Relaxed point defects in Hf2N2Te (C2/c)

Each is one defect in a periodic cell, named by the atoms that it adds and removes. Nearby atoms may have rearranged, and its site needn't be the most stable one. Unless it was free, the lattice is the bulk crystal's, which may come from another functional.

Hf in place of one Te atom (Hf25N24Te11, charge +5, atomic moments summing to 0.5 μB), loosely relaxed in r2SCAN:
60
Lattice="4.4918 -6.1444 7.0163 4.4918 6.1444 7.0163 -8.6295 -6.1444 6.9192" pbc="T T T"
Te -0.471 -0.539 1.703
Hf 1.122 0.048 4.136
N 1.638 -2.132 4.345
N 1.688 2.088 4.287
Te -1.521 -3.509 5.307
N 1.645 0.06 6.157
Hf -4.285 -4.079 6.329
Hf 2.142 -1.933 6.295
Hf 2.289 2.052 6.361
N 2.436 -4.014 6.923
Hf 4.399 -4.046 7.345
Hf -6.352 -6.251 7.591
N -6.22 -4.077 7.724
Hf 0.071 0.047 7.654
N 0.695 -6.123 7.793
Hf 0.199 -4.058 7.763
N 0.72 -1.988 7.817
N 0.782 2.076 7.833
Te -2.64 -4.666 8.713
Te 3.956 1.013 8.679
Te -2.602 -0.647 8.762
N 0.682 -8.18 9.693
N -5.903 -6.167 9.657
N 0.661 -4.067 9.724
N 0.635 0.039 9.681
Hf -5.342 -8.242 9.811
Hf -5.418 -4.065 9.766
Hf 1.236 -6.135 9.918
Hf 1.186 -1.988 9.928
Hf 1.325 2.04 9.888
Hf 5.48 1.997 10.886
Hf -0.861 -8.191 11.107
Hf -0.954 -4.082 11.116
Hf -0.881 0.041 11.112
Hf 5.662 -1.986 11.235
N -0.316 -6.141 11.294
N -0.309 -2.021 11.296
N -0.244 2.067 11.323
N 6.206 0.141 11.442
Te 2.982 -1.521 12.107
Te 2.938 -5.49 12.23
Te -3.668 -3.487 12.201
Te -3.731 -7.824 12.44
N -0.373 -4.075 13.123
N -0.364 -8.177 13.199
N 6.208 -2.048 13.226
N -0.353 0.004 13.191
Hf 0.29 -6.096 13.336
Hf 0.273 -2.055 13.342
Hf 6.715 -0.035 13.441
Hf -1.959 -4.096 14.504
Hf -1.878 -8.056 14.582
Hf 4.604 -2.073 14.689
N -1.256 -6.062 14.766
N -1.277 -2.096 14.786
Te 1.893 -2.6 15.806
N -1.53 -4.082 16.589
N -1.501 -8.096 16.658
Hf -0.824 -6.092 16.795
Te 0.91 -5.669 19.142

Hf in place of one Te atom (Hf25N24Te11, charge -1, atomic moments summing to 0.6 μB), loosely relaxed in r2SCAN:
60
Lattice="4.4918 -6.1444 7.0163 4.4918 6.1444 7.0163 -8.6295 -6.1444 6.9192" pbc="T T T"
Te -0.525 -0.549 1.736
Hf 1.121 0.042 4.137
N 1.736 -2.005 4.34
N 1.78 2.054 4.328
Te -1.477 -3.515 5.323
N 2.042 -4.069 6.219
N 1.616 0.072 6.191
Hf -4.381 -4.086 6.381
Hf 2.282 -1.939 6.4
Hf 2.291 2.053 6.398
Hf 4.264 -3.943 7.528
Hf -6.449 -6.203 7.588
N -6.165 -4.074 7.65
Hf 0.324 -4.067 7.626
Hf 0.107 0.034 7.676
N 0.721 -6.153 7.787
N 0.744 -1.991 7.826
N 0.751 2.063 7.873
Te -2.679 -4.642 8.675
Te 3.982 1.314 8.749
Te -2.589 -0.622 8.767
N -5.94 -6.143 9.62
N 0.694 -8.17 9.703
N 0.554 -4.076 9.696
N 0.693 0.008 9.704
Hf -5.345 -8.189 9.836
Hf 1.263 -6.093 9.84
Hf -5.41 -4.084 9.753
Hf 1.312 -2.092 9.84
Hf 1.31 2.053 9.902
Hf -0.849 -8.177 11.144
Hf -0.951 -4.069 11.107
Hf 5.607 -2.075 11.142
Hf -0.849 -0.004 11.123
N -0.315 -6.13 11.3
N -0.281 -2.045 11.294
N -0.262 2.055 11.323
Hf 5.709 2.08 11.27
N 6.232 -0.017 11.362
Te -3.653 -3.551 12.215
Te 2.963 -1.456 12.168
Te -3.651 -7.952 12.303
Te 2.917 -5.465 12.262
N -0.367 -8.168 13.205
N -0.4 -4.085 13.156
N 6.141 -2.1 13.198
N -0.384 -0.016 13.19
Hf 0.226 -6.106 13.348
Hf 0.235 -2.059 13.334
Hf 6.781 -0.062 13.398
Hf -1.97 -8.111 14.626
Hf -1.951 -4.081 14.617
Hf 4.625 -2.066 14.667
N -1.318 -6.075 14.793
N -1.311 -2.082 14.787
Te 1.913 -2.527 15.766
N -1.444 -8.167 16.644
N -1.431 -4.074 16.692
Hf -0.851 -6.124 16.851
Te 0.897 -5.623 19.172

Hf in place of one Te atom (Hf25N24Te11, charge -3, atomic moments summing to 0.6 μB), loosely relaxed in r2SCAN:
60
Lattice="4.4918 -6.1444 7.0163 4.4918 6.1444 7.0163 -8.6295 -6.1444 6.9192" pbc="T T T"
Te -0.53 -0.795 1.748
Hf 1.14 0.015 4.154
N 1.886 -2.012 4.412
N 1.802 2.036 4.367
Te -1.345 -3.547 5.321
N 1.706 0.053 6.21
N 2.22 -4.078 6.31
Hf -4.566 -4.094 6.425
Hf 2.571 -1.937 6.435
Hf 2.338 2.052 6.397
Hf -6.537 -6.282 7.565
N -6.418 -4.093 7.576
Hf 0.451 -4.035 7.622
Hf 4.231 -4.155 7.737
Hf 0.212 -0.021 7.675
N 0.73 -6.158 7.777
N 0.963 -1.995 7.857
N 0.779 2.029 7.893
Te -2.85 -4.558 8.7
Te -2.604 -0.651 8.754
Te 4.001 1.235 8.786
N -6.005 -6.166 9.573
Hf -5.587 -4.075 9.631
N 0.711 -8.181 9.709
N 0.532 -4.071 9.682
N 0.719 -0.017 9.73
Hf -5.287 -8.176 9.841
Hf 1.297 -6.085 9.825
Hf 1.386 -2.125 9.892
Hf 1.313 2.03 9.923
Hf -0.875 -8.173 11.118
Hf -0.964 -4.082 11.11
Hf 5.533 -2.118 11.127
Hf -0.867 -0.017 11.115
N -0.264 -6.134 11.288
N -0.283 -2.066 11.292
N -0.258 2.043 11.319
N 6.234 -0.039 11.395
Hf 5.831 2.094 11.368
Te -3.538 -7.168 11.973
Te -3.625 -3.226 12.246
Te 2.941 -5.514 12.289
Te 2.937 -1.377 12.278
N -0.502 -8.18 13.186
N -0.413 -4.108 13.151
N 6.116 -2.134 13.206
N -0.465 -0.045 13.169
Hf 0.23 -2.066 13.326
Hf 0.171 -6.139 13.361
Hf 6.806 -0.129 13.418
Hf -2.229 -8.105 14.506
Hf -1.972 -4.064 14.62
Hf 4.639 -2.095 14.689
N -1.39 -6.086 14.765
N -1.265 -2.105 14.798
Te 1.929 -2.688 15.743
N -1.624 -8.161 16.552
N -1.419 -4.085 16.683
Hf -0.913 -6.168 16.822
Te 0.876 -5.354 19.109
